Relaxed point defects in TaV2B6 (P6/mmm)

Each is one defect in a periodic cell, named by the atoms that it adds and removes. Nearby atoms may have rearranged, and its site needn't be the most stable one. Unless it was free, the lattice is the bulk crystal's, which may come from another functional.

One interstitial H atom (B12HTa2V4, net moment 1.6 μB), relaxed in r2SCAN with the lattice free:
19
Lattice="-2.6264 -4.549 0.002 7.8785 4.5494 -0.0031 -0.0012 -0.0022 6.362" pbc="T T T"
H -0.93 -1.612 0.121
B -1.75 -3.033 1.599
B -0.889 -1.541 1.605
B 0.897 -1.536 1.589
B 1.77 -0.003 1.573
B 3.475 0.009 1.588
B 4.365 1.531 1.572
V 2.619 -1.52 3.152
Ta 0 -0.002 3.153
V 2.628 1.508 3.151
B -1.745 -3.024 4.727
B -0.889 -1.541 4.692
B 0.884 -1.539 4.731
B 1.769 -0.005 4.737
B 3.478 -0.004 4.73
B 4.364 1.529 4.736
Ta -2.612 -4.526 6.335
V 2.572 -1.52 6.332
V 2.651 1.467 6.331
